Relaxed crystal structures

Ti3MoAl2 (Cmmm), relaxed in r2SCAN:
{"group": "Cmmm", "cell": {"a": 4.391, "b": 13.036, "c": 3.345}, "sites": [["Mo", "2a", 0, 0, 0], ["Al", "4i", 0, 0.3375, 0], ["Ti", "2c", 0.5, 0, 0.5], ["Ti", "4j", 0, 0.1626, 0.5]]}

Ti4NiBe3 (Im-3m), relaxed in r2SCAN:
{"group": "Im-3m", "cell": {"a": 5.914}, "sites": [["Ni", "2a", 0, 0, 0], ["Be", "6b", 0, 0.5, 0.5], ["Ti", "8c", 0.25, 0.25, 0.25]]}

Ti5MoAl2 (I4/mmm), relaxed in r2SCAN:
{"group": "I4/mmm", "cell": {"a": 6.059, "c": 7.116}, "sites": [["Mo", "2a", 0, 0, 0], ["Ti", "2b", 0, 0, 0.5], ["Al", "4c", 0, 0.5, 0], ["Ti", "8f", 0.25, 0.25, 0.25]]}

Ti5MoAl2 (Amm2), relaxed in r2SCAN:
{"group": "Amm2", "cell": {"a": 4.587, "b": 6.032, "c": 9.425}, "sites": [["Mo", "2a", 0, 0, 0.363], ["Al", "2a", 0, 0, 0.8361], ["Ti", "4d", 0, 0.2393, 0.0968], ["Ti", "2b", 0.5, 0, 0.6404], ["Al", "2b", 0.5, 0, 0.1573], ["Ti", "4e", 0.5, 0.2433, 0.8958]]}

Ti4NbAl (P3m1), relaxed in PBEsol:
{"group": "P3m1", "cell": {"a": 4.507, "c": 5.539}, "sites": [["Nb", "1a", 0, 0, 0], ["Ti", "1a", 0, 0, 0.507], ["Al", "1b", "1/3", "2/3", 0.2732], ["Ti", "1b", "1/3", "2/3", 0.7676], ["Ti", "1c", "2/3", "1/3", 0.0233], ["Ti", "1c", "2/3", "1/3", 0.5214]]}

Ti4NbAl (Cmmm), relaxed in r2SCAN:
{"group": "Cmmm", "cell": {"a": 4.128, "b": 11.94, "c": 4.13}, "sites": [["Ti", "4i", 0, 0.3317, 0], ["Ti", "4j", 0, 0.1642, 0.5], ["Nb", "2a", 0, 0, 0], ["Al", "2c", 0.5, 0, 0.5]]}

Ti6NbGa (Amm2), relaxed in PBEsol:
{"group": "Amm2", "cell": {"a": 4.586, "b": 5.986, "c": 9.544}, "sites": [["Nb", "2a", 0, 0, 0.35], ["Ga", "2a", 0, 0, 0.8207], ["Ti", "4d", 0, 0.2325, 0.0827], ["Ti", "2b", 0.5, 0, 0.6298], ["Ti", "2b", 0.5, 0, 0.1555], ["Ti", "4e", 0.5, 0.2339, 0.8883]]}

Ti2NbAl (Pm), relaxed in r2SCAN:
{"group": "Pm", "cell": {"a": 5.641, "b": 4.666, "c": 5.649, "beta": 114.81}, "sites": [["Ti", "1a", 0, 0, 0], ["Ti", "1a", 0.4628, 0, 0.4589], ["Ti", "1b", 0.1939, 0.5, 0.8036], ["Ti", "1b", 0.6848, 0.5, 0.7713], ["Nb", "1a", 0.9639, 0, 0.4981], ["Nb", "1b", 0.6559, 0.5, 0.2656], ["Al", "1a", 0.4919, 0, 0.9607], ["Al", "1b", 0.1624, 0.5, 0.2985]]}

Ti4NbAl (P21/m), relaxed in r2SCAN:
{"group": "P2_1/m", "cell": {"a": 5.582, "b": 4.694, "c": 7.988, "beta": 102.02}, "sites": [["Ti", "2e", 0.0704, 0.25, 0.2296], ["Ti", "2e", 0.2422, 0.25, 0.9134], ["Ti", "2e", 0.4019, 0.25, 0.5695], ["Ti", "2e", 0.9068, 0.25, 0.5755], ["Nb", "2e", 0.5782, 0.25, 0.2431], ["Al", "2e", 0.7319, 0.25, 0.894]]}

Ti5MoAl2 (P-4m2), relaxed in PBEsol:
{"group": "P-4m2", "cell": {"a": 5.034, "c": 5.009}, "sites": [["Mo", "1a", 0, 0, 0], ["Ti", "1d", 0, 0, 0.5], ["Al", "2g", 0, 0.5, 0.7516], ["Ti", "4k", 0.2499, 0.5, 0.2423]]}

Ti4VGa (P21/m), relaxed in r2SCAN:
{"group": "P2_1/m", "cell": {"a": 5.601, "b": 4.533, "c": 8.017, "beta": 106.25}, "sites": [["Ti", "2e", 0.1072, 0.25, 0.2317], ["Ti", "2e", 0.242, 0.25, 0.9062], ["Ti", "2e", 0.4233, 0.25, 0.5725], ["Ti", "2e", 0.9171, 0.25, 0.5609], ["V", "2e", 0.6031, 0.25, 0.2304], ["Ga", "2e", 0.7301, 0.25, 0.8999]]}

Ti4NbAl (P3m1), relaxed in r2SCAN:
{"group": "P3m1", "cell": {"a": 4.62, "c": 11.049}, "sites": [["Nb", "1a", 0, 0, 0], ["Nb", "1a", 0, 0, 0.2455], ["Ti", "1a", 0, 0, 0.4993], ["Ti", "1a", 0, 0, 0.7544], ["Al", "1b", "1/3", "2/3", 0.1258], ["Ti", "1b", "1/3", "2/3", 0.3702], ["Ti", "1b", "1/3", "2/3", 0.6206], ["Ti", "1b", "1/3", "2/3", 0.8826], ["Ti", "1c", "2/3", "1/3", 0.1167], ["Ti", "1c", "2/3", "1/3", 0.3768], ["Ti", "1c", "2/3", "1/3", 0.6259], ["Al", "1c", "2/3", "1/3", 0.8706]]}

Ti4NbAl (Pmma), relaxed in r2SCAN:
{"group": "Pmma", "cell": {"a": 4.653, "b": 6.007, "c": 14.582}, "sites": [["Al", "2e", 0.25, 0, 0.1068], ["Nb", "2f", 0.25, 0.5, 0.0925], ["Ti", "4k", 0.25, 0.2606, 0.2656], ["Ti", "2e", 0.25, 0, 0.4345], ["Ti", "2f", 0.25, 0.5, 0.4423], ["Ti", "4k", 0.25, 0.2601, 0.6111], ["Al", "2f", 0.25, 0.5, 0.7796], ["Nb", "2e", 0.25, 0, 0.7668], ["Ti", "4k", 0.25, 0.2379, 0.9368]]}
